Relaxed surfaces of Mg5Al7O16 (P2/m)

Miller indices refer to the conventional cell with roughly a = 5.8 Å, b = 5.8 Å, c = 8.2 Å, beta = 90.9°. A slab's termination, or an adsorbate's site, needn't be the most stable one. Unless it was free, the lattice is the bulk crystal's, which may come from another functional.

A (001) slab (7 Al, 5 Mg and 16 O atoms, net moment 1 μB), relaxed in RPBE with the first 14 atoms held:
28
Lattice="5.8501 0 0 0 5.8619 0 0 0 21.7003" pbc="T T F"
Mg 2.925 3.374 6.38
O 1.386 1.76 6.71
O 4.464 1.76 6.71
Mg 0 0.129 6.986
O 1.334 4.359 7.022
O 4.516 4.359 7.022
Al 0 2.96 7.074
Mg 2.925 1.447 7.998
O 0 3.007 8.927
O 0 5.582 9.032
Al 1.464 4.324 9.053
Al 4.387 4.324 9.053
O 2.925 5.652 9.149
O 2.925 3.03 9.189
Mg 0 1.375 10.065
O 1.638 4.323 11.049
O 4.212 4.323 11.049
O 1.64 1.406 11.139
O 4.211 1.406 11.139
Al 2.925 2.876 11.128
Al 2.925 5.793 11.084
Mg 0 4.328 12.305
Al 1.332 1.395 13.009
Al 4.518 1.395 13.009
O 2.925 0.286 13.096
O 2.925 2.502 13.111
O 0 0.166 13.242
O 0 2.627 13.244

A (001) slab with N added as an adsorbate (7 Al, 5 Mg, 1 N and 16 O atoms, net moment 0.8 μB), relaxed in RPBE with the first 14 atoms held:
29
Lattice="5.8501 0 0 0 5.8619 0 0 0 21.7003" pbc="T T F"
O 0 0.168 5.913
O 0 2.642 5.922
O 2.925 0.28 6.064
Al 1.335 1.404 6.135
Al 4.515 1.404 6.135
O 2.925 2.512 6.055
Mg 0 4.338 6.889
O 1.634 1.402 7.987
O 4.216 1.402 7.987
Al 2.925 2.867 8.091
Al 2.925 5.798 8.091
O 1.634 4.332 8.196
O 4.216 4.332 8.196
Mg 0 1.395 9.109
O 2.938 5.621 10.032
O 2.942 3.027 10.11
Al 1.446 4.363 10.136
Al 4.403 4.351 10.073
O 5.815 5.619 10.179
O 5.845 3.041 10.298
Mg 3.126 1.306 11.168
O 1.344 4.378 12.071
Mg 5.771 0.1 12.212
Al 5.762 3.07 12.205
O 4.523 4.427 12.288
O 4.56 1.728 12.436
O 1.597 1.194 12.532
Mg 2.943 3.569 12.92
N 1.363 2.306 13.331

A (001) slab with N added as an adsorbate (7 Al, 5 Mg, 1 N and 16 O atoms), relaxed in RPBE with the first 14 atoms held:
29
Lattice="5.8501 0 0 0 5.8619 0 0 0 21.7003" pbc="T T F"
Mg 2.925 3.374 6.38
O 1.386 1.76 6.71
O 4.464 1.76 6.71
Mg 0 0.129 6.986
O 1.334 4.359 7.022
O 4.516 4.359 7.022
Al 0 2.96 7.074
Mg 2.925 1.447 7.998
O 0 3.007 8.927
O 0 5.582 9.032
Al 1.464 4.324 9.053
Al 4.387 4.324 9.053
O 2.925 5.652 9.149
O 2.925 3.03 9.189
Mg 0.012 1.37 10.079
O 1.626 4.308 11.027
O 4.22 4.308 11.035
Al 2.935 2.889 11.094
Al 2.909 5.774 11.121
O 1.653 1.439 11.187
O 4.203 1.414 11.155
Mg 5.847 4.14 12.307
Al 4.555 1.127 12.98
O 2.95 0.259 13.068
Al 1.343 1.255 13.054
O 0.06 5.837 13.206
O 5.757 2.44 13.277
N 2.687 2.782 13.29
O 2.961 3.497 14.261

A (001) slab (7 Al, 5 Mg and 16 O atoms, net moment 1 μB), relaxed in RPBE with the first 14 atoms held:
28
Lattice="5.8501 0 0 0 5.8619 0 0 0 21.7003" pbc="T T F"
O 0 0.168 5.913
O 0 2.642 5.922
O 2.925 0.28 6.064
Al 1.335 1.404 6.135
Al 4.515 1.404 6.135
O 2.925 2.512 6.055
Mg 0 4.338 6.889
O 1.634 1.402 7.987
O 4.216 1.402 7.987
Al 2.925 2.867 8.091
Al 2.925 5.798 8.091
O 1.634 4.332 8.196
O 4.216 4.332 8.196
Mg 0 1.395 9.109
O 2.925 5.613 10.012
O 2.925 3.017 10.119
Al 1.439 4.365 10.132
Al 4.411 4.364 10.131
O 0 3.063 10.199
O 0 5.634 10.17
Mg 2.925 1.208 11.245
Al 0 2.951 12.064
O 1.325 4.37 12.139
O 4.527 4.371 12.141
Mg 0 0.126 12.235
O 1.375 1.734 12.434
O 4.475 1.733 12.434
Mg 2.926 3.317 12.612

A (001) slab with C added as an adsorbate (7 Al, 1 C, 5 Mg and 16 O atoms, net moment 1 μB), relaxed in RPBE with the first 14 atoms held:
29
Lattice="5.8501 0 0 0 5.8619 0 0 0 21.7003" pbc="T T F"
O 0 0.168 5.913
O 0 2.642 5.922
O 2.925 0.28 6.064
Al 1.335 1.404 6.135
Al 4.515 1.404 6.135
O 2.925 2.512 6.055
Mg 0 4.338 6.889
O 1.634 1.402 7.987
O 4.216 1.402 7.987
Al 2.925 2.867 8.091
Al 2.925 5.798 8.091
O 1.634 4.332 8.196
O 4.216 4.332 8.196
Mg 0 1.395 9.109
Al 4.438 4.36 9.984
O 2.975 3.056 10.115
O 2.959 5.611 10.088
Al 1.488 4.364 10.165
O 5.842 3.073 10.27
O 5.818 5.62 10.324
Mg 3.047 1.34 11.173
Al 0.124 2.858 12.108
O 1.368 4.266 12.196
Mg 0.183 0.086 12.447
O 4.531 1.798 12.449
O 1.481 1.655 12.483
Mg 2.847 3.116 13.111
C 4.463 4.424 13.654
O 5.123 5.235 14.296

A (001) slab with C added as an adsorbate (7 Al, 1 C, 5 Mg and 16 O atoms, net moment 0.9 μB), relaxed in RPBE with the first 14 atoms held:
29
Lattice="5.8501 0 0 0 5.8619 0 0 0 21.7003" pbc="T T F"
Mg 2.925 3.374 6.38
O 1.386 1.76 6.71
O 4.464 1.76 6.71
Mg 0 0.129 6.986
O 1.334 4.359 7.022
O 4.516 4.359 7.022
Al 0 2.96 7.074
Mg 2.925 1.447 7.998
O 0 3.007 8.927
O 0 5.582 9.032
Al 1.464 4.324 9.053
Al 4.387 4.324 9.053
O 2.925 5.652 9.149
O 2.925 3.03 9.189
Mg 0.032 1.375 10.097
O 1.636 4.35 11.043
O 4.213 4.354 11.042
Al 2.935 5.803 11.001
O 4.205 1.4 11.159
Al 2.911 2.908 11.189
O 1.667 1.351 11.256
Mg 5.841 4.515 12.299
Al 4.577 1.676 12.987
O 2.984 2.562 13.087
Al 1.37 1.556 13.173
O 0.074 2.831 13.234
O 5.749 0.345 13.255
C 2.445 0.19 14.259
O 2.856 5.393 15.137

A (001) slab with H added as an adsorbate (7 Al, 1 H, 5 Mg and 16 O atoms), relaxed in RPBE with the first 14 atoms held:
29
Lattice="5.8501 0 0 0 5.8619 0 0 0 21.7003" pbc="T T F"
Mg 2.925 3.374 6.38
O 1.386 1.76 6.71
O 4.464 1.76 6.71
Mg 0 0.129 6.986
O 1.334 4.359 7.022
O 4.516 4.359 7.022
Al 0 2.96 7.074
Mg 2.925 1.447 7.998
O 0 3.007 8.927
O 0 5.582 9.032
Al 1.464 4.324 9.053
Al 4.387 4.324 9.053
O 2.925 5.652 9.149
O 2.925 3.03 9.189
Mg 0 1.377 10.079
O 1.629 4.336 11.029
O 4.221 4.336 11.029
Al 2.925 5.786 11.051
O 1.65 1.388 11.165
O 4.201 1.387 11.166
Al 2.925 2.9 11.167
Mg 0 4.427 12.288
Al 1.359 1.507 13.018
Al 4.493 1.51 13.017
O 2.923 0.097 13.108
O 2.926 2.584 13.095
O 0.002 2.725 13.225
O 5.849 0.266 13.285
H 2.921 5.087 13.547

A (110) slab (21 Al, 15 Mg and 48 O atoms, net moment 1 μB), relaxed in r2SCAN with the first 28 atoms held:
84
Lattice="8.1233 0 0 -0.0947 8.1603 0 0 0 25.6198" pbc="T T F"
O 5.946 2.135 11.221
O 4.133 3.955 11.226
O 3.925 0.144 11.343
Al 4.013 2.039 11.315
Al 6.048 4.057 11.345
O 1.887 6.202 11.271
O 0.047 7.97 11.347
Al 1.939 8.137 11.345
O 2.085 1.911 11.419
Al -0.041 6.075 11.375
O 7.962 4.158 11.464
O 6.149 5.979 11.469
Mg 7.092 0.994 12.353
Mg 3.005 5.047 12.375
O 2.032 0.122 13.238
O 3.873 1.989 13.205
Al 1.982 2.015 13.349
O 6.168 4.137 13.26
O 7.968 5.922 13.285
Al -0.042 4.033 13.376
Al 6.057 6.051 13.403
Mg 3.972 8.113 13.376
O 0.07 2.145 13.466
O 1.871 3.929 13.491
O 4.166 6.077 13.546
O 6.007 7.945 13.513
Mg 5.033 3.019 14.377
Mg 0.946 7.072 14.398
O 7.74 0.371 7.114
O 0.121 3.942 7.167
O 5.85 6.313 7.249
O 4.087 7.978 7.161
O 6.205 1.885 7.338
O 1.808 2.206 7.255
O 3.765 4.326 7.34
Al -0.014 2.151 7.406
O 2.211 5.857 7.375
Al 5.873 8.137 7.402
Al 1.906 3.997 7.454
Al 4.061 6.192 7.454
Mg 3.03 1.011 8.168
Mg 7.048 5.095 8.164
O 6.072 0.161 9.22
O 7.919 2.028 9.222
Al 6.042 2.045 9.311
Al 4.026 4.074 9.335
O 2.121 4.176 9.29
O 3.9 5.97 9.288
Mg 8.01 8.143 9.3
O 4.126 2.19 9.366
O 5.923 3.977 9.395
O 0.099 6.09 9.439
Al 1.981 6.088 9.377
O 1.93 7.966 9.405
Mg 0.959 3.048 10.338
Mg 5.007 7.133 10.372
O 1.873 2.127 15.289
Al 2.023 4.004 15.35
O 5.932 6.189 15.336
Al -0.008 1.944 15.377
Al 4.046 6.03 15.354
Al 6.071 8.085 15.356
O 8.049 0.052 15.53
O 6.217 1.83 15.462
O 0.097 3.913 15.466
O 3.935 4.113 15.51
O 2.141 5.899 15.505
O 4.142 7.923 15.62
Mg 2.907 1.057 16.448
Mg 6.966 5.159 16.481
Al 6.098 1.955 17.287
Al 4.142 3.894 17.318
Al 2.056 5.978 17.33
O 7.991 1.93 17.416
O 2.239 4.047 17.409
O 6.203 0.104 17.52
O 4.251 2.044 17.535
O 3.965 5.779 17.468
Mg 0.035 8.004 17.527
O 6.016 3.797 17.559
O 0.274 5.814 17.701
Mg 4.302 7.665 17.742
O 2.167 7.769 17.685
Mg 0.387 3.722 17.808

A (001) slab (14 Al, 10 Mg and 32 O atoms, net moment 0.3 μB), relaxed in r2SCAN with the first 22 atoms held:
56
Lattice="5.7405 0 0 0 5.7476 0 0 0 29.7337" pbc="T T F"
O 0 2.801 11.45
Mg 2.87 4.338 12.356
O 1.339 1.538 13.218
O 4.401 1.538 13.218
Mg 0 0 13.385
Al 0 2.874 13.385
O 1.339 4.209 13.552
O 4.401 4.209 13.552
Mg 2.87 1.41 14.414
O 0 2.946 15.32
Al 1.437 4.237 15.446
Al 4.303 4.237 15.446
O 0 5.473 15.419
O 2.87 5.537 15.541
O 2.87 2.966 15.577
Mg 0 1.366 16.462
O 1.601 4.243 17.362
O 4.14 4.243 17.362
Al 2.87 2.807 17.465
Al 2.87 5.681 17.465
O 1.601 1.371 17.567
O 4.14 1.371 17.567
O 0 3.171 7.207
O 0 5.584 7.201
O 2.87 3.29 7.341
O 2.87 5.468 7.344
Al 1.32 4.379 7.434
Al 4.42 4.379 7.434
Mg 0 1.501 8.152
Al 2.87 0.07 9.334
Al 2.87 2.934 9.317
O 1.601 4.378 9.27
O 4.139 4.378 9.27
O 1.605 1.505 9.352
O 4.136 1.505 9.352
Mg 0 4.387 10.358
O 2.87 0.22 11.224
O 2.87 2.772 11.187
O 0 0.284 11.348
Al 1.43 1.512 11.32
Al 4.311 1.512 11.32
Mg 0 4.214 18.434
O 2.87 0.108 19.349
O 0 0.063 19.499
Al 1.414 1.318 19.466
Al 4.326 1.318 19.466
O 0 2.593 19.534
O 2.87 2.647 19.475
Mg 2.87 4.42 20.549
O 1.301 1.308 21.432
O 4.44 1.308 21.432
Al 0 2.699 21.367
Mg 0 5.467 21.523
O 1.353 3.894 21.721
O 4.388 3.894 21.721
Mg 2.87 2.361 21.888

A (121) slab (35 Al, 25 Mg and 80 O atoms, net moment 4.9 μB), relaxed in r2SCAN with the first 46 atoms held:
140
Lattice="10.0585 0 0 -3.337 10.9505 0 0 0 26.5503" pbc="T T F"
Mg 0 0 11.547
Al -1.669 5.475 11.547
O -0.745 7.082 12.048
O 1.035 1.681 12.084
O 5.233 4.547 12.118
O -0.044 4.646 12.058
O 3.514 9.979 12.145
O -1.527 10.127 12.054
O 4.396 7.257 12.248
O 5.952 1.78 12.331
Mg 3.371 3.989 12.462
Mg 1.663 9.456 12.467
Al 7.502 0.736 12.781
Al 2.556 0.771 12.76
Al 6.71 3.49 12.769
Al 0.805 6.209 12.778
Al 5.917 6.244 12.757
Al 5.041 8.965 12.769
Mg -0.011 2.991 13.076
Mg -1.639 8.474 13.071
O 7.467 5.2 13.207
O 5.687 10.673 13.29
O 8.186 2.433 13.42
O 6.568 7.952 13.393
O 3.405 2.334 13.48
O 2.326 5.298 13.454
O 1.55 7.803 13.484
O 0.769 10.849 13.489
Al 5.029 1.505 13.991
Mg 3.361 6.98 13.991
O 6.653 0.675 14.502
O 5.952 3.111 14.493
O 5.171 6.157 14.498
O 4.396 8.661 14.528
O 1.873 0.576 14.563
O 0.153 6.008 14.589
O 1.035 3.287 14.692
O -0.745 8.76 14.775
Mg 0.011 0.018 14.906
Mg 8.361 5.485 14.911
Al 7.502 2.239 15.222
Al 2.556 2.273 15.201
Al 1.68 4.995 15.213
Al 0.805 7.716 15.226
Al 5.917 7.751 15.204
Al 0.012 10.47 15.213
O -0.304 4.137 6.993
O -1.82 9.84 7.03
O 5 4.489 7.216
O 5.217 1.526 7.31
O 3.662 7.08 7.284
Mg 3.368 0.978 7.515
O 2.687 9.768 7.479
Mg 1.859 6.622 7.639
Al 6.624 0.509 7.994
Al 5.868 3.055 7.975
Al 0.907 3.5 8.009
Al 5.076 6.2 8.019
Al 4.136 8.715 7.996
Al -0.747 9.026 8.06
O 2.318 2.453 8.161
Mg 8.543 4.951 8.199
Mg 6.828 10.418 8.214
O 7.418 2.208 8.252
O 5.779 7.86 8.275
O 0.635 7.906 8.383
O 4.879 10.442 8.412
O 6.625 5.072 8.487
O 1.692 4.995 8.617
O 0.182 10.419 8.699
Mg 3.4 4.029 9.103
Al 1.751 9.516 9.116
O 0.173 3.079 9.637
O 5.14 3.181 9.619
O 4.422 5.696 9.637
O 5.997 0.117 9.693
O 1.048 0.336 9.735
O -1.498 8.577 9.653
O 3.316 8.624 9.654
O -0.742 5.764 9.827
Mg 8.365 2.418 9.971
Mg 6.69 7.938 10.018
Al -0.029 7.468 10.334
Al 1.637 1.998 10.388
Al 0.867 4.766 10.383
Al 5.892 4.753 10.358
Al 4.204 10.209 10.406
Al -0.778 10.293 10.392
Mg 5.059 1.528 10.652
Mg 3.362 6.967 10.689
O 0.769 9.138 10.719
O 2.355 3.685 10.774
O 3.209 1.016 10.94
O 1.473 6.443 10.943
O 8.257 0.849 11.038
O 7.476 3.873 10.986
O 6.775 6.298 11.023
O 5.71 9.296 10.972
Mg 5.048 4.519 15.463
Mg 3.381 9.954 15.527
O 4.111 1.219 15.678
O 3.206 3.959 15.821
O 2.32 6.669 15.762
O 1.497 9.41 15.822
O 9.027 1.334 15.862
O 7.479 6.903 15.863
O 8.216 3.843 15.968
O 6.729 9.314 15.958
Mg -0.018 3.01 16.411
Al -1.677 8.517 16.451
O 1.76 2.148 17.024
O -0.074 7.659 16.957
O -0.716 10.076 16.982
O 6.839 2.029 17.112
O 1.017 4.627 17.108
O 5.233 7.49 17.111
O 5.918 4.868 17.23
O 4.267 10.25 17.277
Mg 3.311 6.872 17.45
Al 8.475 0.851 17.489
Mg 4.952 1.306 17.478
Al 2.591 3.731 17.539
Al 6.84 6.538 17.522
Al 0.911 9.176 17.557
Al 7.486 3.823 17.702
Al 5.92 9.19 17.783
Mg 1.568 0.448 17.88
Mg -0.076 5.995 17.901
O 7.461 8.167 18.073
O 8.139 5.446 18.222
O 6.493 10.896 18.244
O 8.668 2.502 18.261
O 4.018 2.779 18.296
O 3.397 5.173 18.427
O 2.128 8.108 18.355
O 1.541 10.602 18.457
Al 4.875 4.259 18.577
Mg 3.203 9.629 18.866
O 6.424 3.884 19.418
O 5.014 8.952 19.43

A (21-1) slab (35 Al, 25 Mg and 80 O atoms, net moment 4.8 μB), relaxed in r2SCAN:
140
Lattice="9.9776 0 0 -3.2952 10.9632 0 0 0 26.7063" pbc="T T F"
O 0.764 1.642 7.558
O -1.73 10.025 7.583
Al 2.11 0.646 7.675
O -1.042 4.014 7.715
O -1.216 6.908 7.673
O 5.546 1.718 7.799
O 3.812 7.178 7.752
O 4.876 4.534 8.018
O 3.182 9.939 8.036
Mg 7.386 2.323 8.118
Mg 5.56 7.64 8.294
Mg 6.509 10.947 8.363
Al 5.122 0.089 8.544
Al 4.283 2.868 8.495
Al 3.322 5.584 8.513
Mg 0.685 3.258 8.615
Al 8.261 5.446 8.588
Al 2.539 8.208 8.562
Mg -0.839 8.653 8.614
O 3.413 1.057 8.731
O 2.623 3.814 8.724
O 1.751 6.548 8.881
O 1.003 9.32 8.941
O 8.227 0.927 9.149
O 6.746 6.344 9.074
O 5.71 9.332 9.134
O 7.383 3.882 9.268
Al 5.727 4.792 9.699
Al 4.151 10.236 9.673
O 5.754 0.113 10.241
O 0.593 0.233 10.236
O 4.914 3.14 10.163
O -1.032 5.651 10.244
O 4.17 5.696 10.152
O 3.195 8.643 10.241
O -0.141 2.998 10.422
O -1.741 8.448 10.356
Mg 0.81 6.261 10.57
Mg 2.401 0.751 10.676
Al 6.651 9.491 10.85
Al 9.102 1.268 10.871
Mg 3.244 4.031 10.914
Al 7.474 6.785 10.922
Al 1.647 9.487 10.933
Al 8.282 3.994 10.97
Mg 5.797 1.791 11.238
O 6.696 5.065 11.336
Mg 4.131 7.272 11.288
O 5.058 10.517 11.321
O 5.987 7.798 11.396
O 7.623 2.328 11.558
O 0.825 7.921 11.576
O 0.112 10.34 11.55
O 2.379 2.383 11.65
O 1.599 4.902 11.685
Al 0.782 3.258 12.132
Al -0.855 8.743 12.076
O -2.448 9.642 12.517
O -0.171 1.658 12.633
O -1.686 7.11 12.551
O -0.9 4.089 12.657
O 2.287 9.675 12.699
O 3.906 4.227 12.83
O 4.852 1.506 12.889
O 3.174 6.97 12.95
Mg 4.119 10.241 13.038
Mg 5.75 4.764 13.082
Al 0.816 10.75 13.342
Al 3.264 2.515 13.353
Al 8.253 2.515 13.353
Al 2.417 5.243 13.364
Al 1.617 7.997 13.353
Mg 6.605 7.997 13.353
Mg 0.778 0.266 13.624
Mg -0.886 5.753 13.669
O 1.676 3.525 13.818
O 0.059 9.023 13.756
O 2.623 0.804 13.876
O 7.429 0.942 14.049
O 0.946 6.319 14.007
O 6.699 3.373 14.073
O 5.681 6.352 14.189
O 4.919 8.883 14.155
Al 5.746 1.773 14.574
Al 4.088 7.251 14.631
O 4.929 0.129 15.021
O 4.149 2.648 15.056
O 8.883 2.703 15.148
O 2.408 8.073 15.13
O 3.121 5.654 15.156
O 7.224 8.196 15.31
O 8.152 5.477 15.386
Mg -0.898 8.722 15.418
O 6.515 10.929 15.371
Mg 0.731 3.239 15.468
Al 8.224 1.036 15.736
Mg 3.284 1 15.793
Al 7.404 3.762 15.835
Al 1.586 6.507 15.773
Al 5.737 9.209 15.784
Al 6.56 6.503 15.857
Mg 4.127 4.28 16.03
Mg 2.423 9.733 16.136
O 6.669 2.033 16.284
O 4.974 7.546 16.35
O 1.614 1.89 16.543
O 5.935 4.797 16.47
O 0.774 4.918 16.465
O 0.038 7.351 16.465
O 4.265 10.343 16.462
O -0.937 10.298 16.555
Al 0.801 0.238 17.007
Al -0.918 5.758 17.033
O 9.123 1.149 17.438
O 8.279 4.104 17.557
O 7.501 6.662 17.572
O 6.465 9.65 17.632
O 2.23 6.674 17.765
O 1.482 9.446 17.826
O 3.905 1.216 17.982
O 3.115 3.973 17.976
Mg 5.843 1.773 18.091
Mg 4.072 7.34 18.093
Al 0.694 7.786 18.144
Al 4.95 10.548 18.118
Al 2.246 2.162 18.211
Al 1.406 4.942 18.162
Al -0.089 10.41 18.193
Mg 6.702 5.047 18.344
Mg -2.327 8.354 18.412
Mg 9.12 2.708 18.589
O 1.652 0.496 18.688
O 0.051 6.055 18.67
O 0.982 3.313 18.907
O 7.57 1.017 18.992
Al 4.419 4.385 19.032
O -0.579 8.816 18.954
O 4.449 9.086 19.033
O 5.765 3.389 19.149
O 4.963 5.969 19.124

A (121) slab (35 Al, 25 Mg and 80 O atoms, net moment 4.9 μB), relaxed in r2SCAN with the first 46 atoms held:
140
Lattice="10.0585 0 0 -3.337 10.9505 0 0 0 26.5718" pbc="T T F"
Mg 0 0 11.542
Al -1.669 5.475 11.542
O -0.745 7.082 12.043
O -1.527 10.127 12.048
O 1.035 1.681 12.079
O 5.233 4.547 12.113
O -0.044 4.646 12.052
O 3.514 9.979 12.14
O 4.396 7.257 12.243
O 5.952 1.78 12.326
Mg 3.371 3.989 12.457
Mg 1.663 9.456 12.462
Al 7.502 0.736 12.776
Al 2.556 0.771 12.755
Al 6.71 3.49 12.764
Al 0.805 6.209 12.773
Al 5.917 6.244 12.751
Al 5.041 8.965 12.764
Mg -0.011 2.991 13.071
Mg -1.639 8.474 13.066
O 7.467 5.2 13.202
O 5.687 10.673 13.285
O 8.186 2.433 13.414
O 2.326 5.298 13.449
O 6.568 7.952 13.388
O 3.405 2.334 13.475
O 1.55 7.803 13.479
O 0.769 10.849 13.484
Al 5.029 1.505 13.986
Mg 3.361 6.98 13.986
O 6.653 0.675 14.497
O 5.952 3.111 14.488
O 5.171 6.157 14.493
O 4.396 8.661 14.523
O 1.873 0.576 14.557
O 0.153 6.008 14.584
O 1.035 3.287 14.687
O -0.745 8.76 14.77
Mg 0.011 0.018 14.901
Mg 8.361 5.485 14.906
Al 7.502 2.239 15.217
Al 2.556 2.273 15.196
Al 1.68 4.995 15.208
Al 0.805 7.716 15.221
Al 5.917 7.751 15.199
Al 0.012 10.47 15.208
O 0.307 1.905 7.011
O -0.949 7.214 7.001
O 5.025 4.484 7.206
O 5.33 1.576 7.289
O 3.529 7.042 7.297
Mg 1.676 6.534 7.493
O 2.682 9.736 7.471
Mg 3.565 0.995 7.662
Al 6.627 0.47 7.994
Al 1.012 3.073 8.031
Al 6.02 3.095 8.016
Al 4.938 6.157 7.963
Al -0.571 8.504 8.048
Al 4.123 8.674 7.992
O 1.511 4.763 8.249
Mg -1.725 5.917 8.157
O 5.744 7.727 8.217
Mg 9.771 0.559 8.256
O 7.514 2.093 8.294
O -0.002 10.176 8.368
O 4.859 10.399 8.423
O 6.708 4.887 8.479
O 2.533 2.317 8.56
O 0.945 7.816 8.719
Mg 3.416 4.006 9.116
Al 1.764 9.441 9.116
O 5.191 3.162 9.63
O 4.408 5.657 9.611
O -1.467 8.45 9.622
O 5.915 0.088 9.658
O 1.024 0.305 9.721
O 0.186 3 9.661
O 3.375 8.636 9.685
O -0.715 5.742 9.833
Mg 8.34 2.52 10.021
Mg 6.649 8.013 9.958
Al -0.855 10.222 10.329
Al 1.729 1.978 10.388
Al 0.802 4.704 10.361
Al 5.902 4.749 10.356
Al 0.065 7.453 10.402
Al 4.203 10.195 10.4
Mg 5.061 1.514 10.662
Mg 3.37 6.952 10.676
O 0.732 9.221 10.721
O 2.342 3.741 10.767
O 3.217 0.957 10.905
O 8.244 0.86 10.993
O 7.466 3.893 11.031
O 6.776 6.316 10.971
O 1.496 6.385 10.954
O 5.708 9.304 10.996
Mg 5.04 4.518 15.448
Mg 3.396 9.97 15.535
O 4.109 1.252 15.672
O 8.275 3.827 15.837
O 3.204 3.972 15.81
O 2.304 6.701 15.75
O 1.496 9.428 15.817
O 7.461 6.875 15.947
O 6.768 9.302 15.867
O 8.975 1.277 15.961
Mg 0.006 2.939 16.42
Al -1.671 8.472 16.454
O -0.766 10.067 16.938
O -0.044 7.678 16.994
O 6.846 2.092 17.129
O 1.843 2.168 17.066
O 0.98 4.616 17.058
O 5.221 7.546 17.094
O 5.951 4.722 17.2
O 4.331 10.111 17.293
Mg 3.251 7.134 17.406
Mg 4.872 1.573 17.493
Al 2.587 3.823 17.536
Al 7.56 3.88 17.464
Al 0.869 9.282 17.546
Al 5.991 9.279 17.522
Al 8.374 0.88 17.743
Al 6.755 6.573 17.734
Mg 1.605 0.455 17.906
Mg -0.1 5.974 17.865
O 7.416 8.244 18.094
O 8.767 2.698 18.171
O 8.132 5.423 18.209
O 6.521 10.88 18.23
O 3.233 5.408 18.287
O 4.073 3.088 18.434
O 2.174 8.393 18.421
O 1.332 10.824 18.36
Al 4.78 4.693 18.559
Mg 3.041 10.077 18.874
O 5.869 5.901 19.376
O 7.592 0.579 19.454

A (211) slab (35 Al, 25 Mg and 80 O atoms, net moment 5 μB), relaxed in r2SCAN with the first 52 atoms held:
140
Lattice="9.9776 0 0 3.4494 11.0557 0 0 0 26.5123" pbc="T T F"
O 6.56 0.853 11.038
O 8.295 6.424 10.981
O 4.062 9.228 10.999
O 9.233 9.46 11.027
Al 9.208 4.8 11.506
Al 10.894 10.267 11.563
O 10.093 3.158 12.03
O 10.869 5.607 12.041
O 9.05 0.043 12.137
O 4.323 0.178 12.107
O 6.062 5.839 12.07
O 11.807 8.643 12.087
O 6.854 8.543 12.299
Mg 2.499 0.765 12.437
O 5.008 2.884 12.351
Mg 4.201 6.264 12.455
Al 7.554 6.808 12.728
Al 5.795 1.214 12.781
Al 1.686 4.011 12.755
Mg 6.675 4.011 12.755
Al 3.411 9.539 12.755
Al 8.4 9.539 12.755
Mg 9.149 1.758 13.054
Mg 10.851 7.257 13.072
O 8.342 5.138 13.158
O 9.945 10.534 13.21
O 7.288 2.183 13.439
O 9.027 7.844 13.402
O 4.3 7.979 13.372
O 4.992 10.435 13.422
O 2.481 2.415 13.468
O 3.257 4.864 13.479
Al 5.906 8.811 13.946
Al 4.142 3.222 14.003
O 5.055 1.598 14.528
O 10.998 4.189 14.547
O 6.79 7.169 14.471
O 7.566 9.618 14.482
O 12.737 9.85 14.51
O 5.747 4.054 14.578
O 10.08 1.499 14.74
O 11.683 6.895 14.791
Mg 9.174 4.776 14.878
Mg 10.876 10.275 14.896
Al 1.648 2.494 15.195
Al 6.636 2.494 15.195
Al 2.493 5.225 15.222
Mg 3.372 8.022 15.195
Al 8.361 8.022 15.195
Al 4.252 10.82 15.168
Mg 4.099 0.212 15.512
Mg 5.846 5.77 15.494
O 9.883 3.059 7.075
O 8.867 0.292 7.191
O 10.877 8.348 7.182
O 6.278 8.901 7.168
O 4.406 3.213 7.304
O 5.11 5.896 7.442
O 3.524 0.561 7.475
Mg 2.611 3.768 7.576
Mg 4.504 9.289 7.66
Mg 6.829 7.11 7.761
Al 7.555 9.912 7.928
Al 10.023 1.478 7.958
Al 4.966 1.608 8.013
Al 5.742 4.214 8.021
Al 11.773 7.206 8.116
Mg 10.891 10.132 8.085
O 8.476 8.291 8.202
O 6.558 2.583 8.305
O 7.304 5.221 8.343
O 2.445 5.541 8.355
O 9.135 10.937 8.439
O 1.62 2.43 8.543
O 3.381 7.947 8.531
O 4.363 11.028 8.451
Mg 8.775 3.983 8.565
Al 2.562 0.79 9.085
Al 4.277 6.322 9.093
O 9.29 1.964 9.54
O 5.883 7.12 9.6
O 6.866 10.213 9.644
O 4.193 1.612 9.691
O 5.082 4.688 9.679
O 11.065 7.226 9.75
O 10.156 4.541 9.829
O 11.731 9.912 9.853
Mg 7.397 2.196 10.037
Mg 9.213 7.826 9.971
Al 0.877 2.8 10.33
Al 11.667 5.533 10.338
Al 6.702 5.579 10.336
Mg 13.39 11.046 10.341
Al 5.002 -0.001 10.357
Al 12.56 8.32 10.422
O 1.638 1.14 10.697
Mg 4.176 3.276 10.698
O 3.275 6.52 10.684
Mg 5.904 8.775 10.653
O 7.627 3.99 10.783
O 2.344 3.858 10.92
O 3.173 3.473 15.68
O 5.063 9.174 15.665
O 2.278 0.806 15.862
O 7.483 0.925 15.872
O 8.195 3.411 15.911
O 3.994 6.175 15.878
O 9.164 6.442 15.865
O 9.943 8.878 15.902
Al 9.056 1.783 16.418
Al 10.869 7.216 16.459
O 9.976 0.151 16.982
O 10.766 2.585 16.982
O 11.72 5.593 17.011
O 5.964 2.784 17.138
O 12.473 8.015 17.143
O 7.712 8.239 17.142
O 6.775 5.639 17.218
Mg 4.073 3.245 17.399
Mg 5.777 8.697 17.408
O 8.382 10.871 17.442
Al 1.519 0.994 17.514
Al 3.378 6.453 17.547
Al 8.437 6.492 17.523
Al 9.372 9.16 17.614
Mg 6.746 0.942 17.727
Al 7.515 3.729 17.725
Mg 10.617 4.283 17.885
Mg 12.378 9.792 17.852
O 8.303 2.125 18.104
O 9.878 7.471 18.079
O 8.861 4.89 18.264
O 3.017 1.829 18.366
O 4.001 4.915 18.374
O 4.876 7.252 18.398
O 10.608 10.182 18.383
O 5.632 10.463 18.391
Al 3.65 0.255 18.454
Al 5.582 5.64 18.55
O 6.629 4.415 19.386
